Relaxed structures: Pm-3m TmTl(100) on Pnma CaTiO3(010)

2 cells of TmTl(100) on 1 of CaTiO3(010), with [01-1] along [001]; the film is strained by +3.8% and +2.3% in the plane and −5.3% along its normal. The learned potential PET-MAD placed the film on the substrate, for up to three pairs of terminations. DFT then relaxed up to 6 Å on each side of the interface, with the rest of the substrate held and the rest of the film rigid, and the same atoms of each slab alone.

The interface (10 Ca, 30 O, 10 Ti, 8 Tl and 8 Tm atoms), relaxed in r2SCAN+rVV10:
66
Lattice="5.3625 0 0 0 5.4441 0 0 0 44.8" pbc="T T F"
O 3.027 2.587 6.631
O 5.021 5.307 6.631
Ca 2.774 0.259 6.84
Ca 5.277 2.984 6.841
O 1.096 1.595 8.247
O 1.587 4.319 8.247
Ti 0.003 0.055 8.482
Ti 2.682 2.776 8.482
O 3.775 1.091 8.795
O 4.27 3.814 8.794
O 0.396 0.098 10.442
O 2.286 2.821 10.442
Ca 5.337 2.506 10.467
Ca 2.708 5.226 10.468
O 3.803 1.143 12.025
O 4.24 3.865 12.025
Ti 0 0 12.329
Ti 2.681 2.722 12.329
O 1.122 1.579 12.633
O 1.559 4.302 12.633
Ca 2.637 0.225 14.234
O 3.089 2.623 14.234
Ca 0.044 2.947 14.234
O 4.954 5.345 14.234
O 1.122 1.579 15.835
O 1.559 4.302 15.835
Ti 0 0 16.139
Ti 2.681 2.722 16.139
O 3.803 1.143 16.443
O 4.24 3.865 16.443
O 0.408 0.099 18.044
Ca 5.319 2.497 18.044
O 2.273 2.821 18.044
Ca 2.725 5.219 18.044
O 3.795 1.135 19.733
O 4.248 3.856 19.733
Ti 0.021 0.003 19.916
Ti 2.66 2.725 19.916
O 1.122 1.572 20.27
O 1.559 4.294 20.271
Ca 2.691 0.229 21.67
Ca 5.352 2.95 21.67
O 3.003 2.635 21.958
O 5.041 5.358 21.958
Ti 2.723 2.704 23.833
Ti 5.321 5.427 23.832
O 1.35 1.321 23.918
O 1.332 4.043 23.922
O 4.018 1.329 24.206
O 4.027 4.051 24.202
Tm 0.055 2.691 25.382
Tm 2.627 5.413 25.382
Tl 2.681 2.696 27.183
Tl 0.001 5.418 27.183
Tm 5.345 2.694 28.932
Tm 2.7 5.417 28.932
Tl 2.682 2.693 30.744
Tl 0 5.415 30.744
Tm 0 2.693 32.5
Tm 2.682 5.415 32.5
Tl 2.685 2.695 34.372
Tl 0.003 5.417 34.372
Tm 0 2.689 36.172
Tm 2.681 5.412 36.172
Tl 2.684 2.685 37.835
Tl 0.003 5.407 37.835

The strained slab of Pm-3m TmTl(100) alone (8 Tl and 8 Tm atoms), relaxed in r2SCAN+rVV10:
16
Lattice="5.3625 0 0 0 5.4441 0 0 0 25.6" pbc="T T F"
Tm 0.001 2.707 6.759
Tm 2.682 5.429 6.759
Tl 2.682 2.707 8.336
Tl 0.001 5.429 8.336
Tm 0.001 2.707 10.212
Tm 2.682 5.429 10.212
Tl 2.682 2.708 11.947
Tl 0.001 5.43 11.947
Tm 0.001 2.708 13.703
Tm 2.682 5.43 13.703
Tl 2.685 2.71 15.575
Tl 0.004 5.432 15.575
Tm 0.001 2.704 17.375
Tm 2.682 5.426 17.375
Tl 2.685 2.7 19.039
Tl 0.004 5.422 19.039

The interface (10 Ca, 30 O, 10 Ti, 8 Tl and 8 Tm atoms), relaxed in r2SCAN+rVV10:
66
Lattice="5.3625 0 0 0 5.4441 0 0 0 46.08" pbc="T T F"
O 3.849 1.16 6.958
O 4.197 3.883 6.955
Ti 5.262 0.09 7.313
Ti 2.783 2.813 7.313
O 1.206 1.425 7.479
O 1.479 4.148 7.481
Ca 2.592 0.178 8.982
Ca 0.092 2.899 8.983
O 3.115 2.633 9.119
O 4.931 5.353 9.119
O 1.131 1.59 10.695
O 1.552 4.312 10.696
Ti 2.668 2.653 11.034
Ti 0.013 5.375 11.036
O 3.813 1.172 11.338
O 4.233 3.894 11.338
O 0.408 0.099 12.905
Ca 5.319 2.497 12.905
O 2.273 2.821 12.905
Ca 2.725 5.219 12.905
O 3.803 1.143 14.506
O 4.24 3.865 14.506
Ti 0 0 14.81
Ti 2.681 2.722 14.81
O 1.122 1.579 15.114
O 1.559 4.302 15.114
Ca 2.637 0.225 16.715
O 3.089 2.623 16.715
Ca 0.044 2.947 16.715
O 4.954 5.345 16.715
O 1.122 1.579 18.316
O 1.559 4.302 18.316
Ti 0 0 18.62
Ti 2.681 2.722 18.62
O 3.803 1.143 18.924
O 4.24 3.865 18.924
Ca 5.306 2.504 20.483
Ca 2.738 5.227 20.483
O 0.402 0.09 20.557
O 2.279 2.812 20.557
O 3.846 1.179 22.225
O 4.197 3.901 22.225
Ti 2.646 2.719 22.411
Ti 0.036 5.441 22.411
O 1.17 1.521 22.756
O 1.511 4.243 22.756
Ca 2.745 0.166 24.086
Ca 5.299 2.888 24.086
O 2.997 2.623 24.51
O 5.047 5.345 24.51
Tm 5.352 0.041 26.536
Tm 2.691 2.763 26.536
Tl 2.673 0.048 28.282
Tl 0.008 2.77 28.282
Tm 0.005 0.05 30.141
Tm 2.676 2.772 30.141
Tl 2.681 0.053 31.919
Tl 0 2.775 31.919
Tm 0 0.053 33.675
Tm 2.681 2.775 33.675
Tl 2.684 0.055 35.547
Tl 0.003 2.777 35.547
Tm 0 0.049 37.347
Tm 2.681 2.771 37.347
Tl 2.684 0.045 39.011
Tl 0.003 2.767 39.011

The slab of Pnma CaTiO3(010) alone (10 Ca, 30 O and 10 Ti atoms), relaxed in r2SCAN+rVV10:
50
Lattice="5.3625 0 0 0 5.4441 0 0 0 30.72" pbc="T T F"
O 3.849 1.16 6.682
O 4.197 3.883 6.679
Ti 5.262 0.09 7.037
Ti 2.783 2.813 7.038
O 1.206 1.425 7.203
O 1.479 4.148 7.205
Ca 2.592 0.178 8.707
Ca 0.092 2.899 8.707
O 3.115 2.633 8.844
O 4.931 5.353 8.843
O 1.131 1.59 10.419
O 1.552 4.312 10.42
Ti 2.668 2.653 10.758
Ti 0.013 5.375 10.76
O 3.813 1.172 11.062
O 4.233 3.894 11.062
O 0.408 0.099 12.629
Ca 5.319 2.497 12.629
O 2.273 2.821 12.629
Ca 2.725 5.219 12.629
O 3.803 1.143 14.23
O 4.24 3.865 14.23
Ti 0 0 14.534
Ti 2.681 2.722 14.534
O 1.122 1.579 14.838
O 1.559 4.302 14.838
Ca 2.637 0.225 16.439
O 3.089 2.623 16.439
Ca 0.044 2.947 16.439
O 4.954 5.345 16.439
O 1.122 1.579 18.04
O 1.559 4.302 18.04
Ti 0 0 18.344
Ti 2.681 2.722 18.344
O 3.803 1.143 18.648
O 4.24 3.865 18.648
O 0.398 0.098 20.241
Ca 5.333 2.5 20.204
O 2.283 2.82 20.241
Ca 2.711 5.222 20.203
O 3.769 1.089 21.877
O 4.272 3.811 21.877
Ti 0.001 0.059 22.192
Ti 2.679 2.78 22.192
O 1.086 1.609 22.43
O 1.593 4.33 22.43
Ca 2.769 0.27 23.837
Ca 5.274 2.993 23.837
O 3.029 2.586 24.048
O 5.013 5.309 24.048
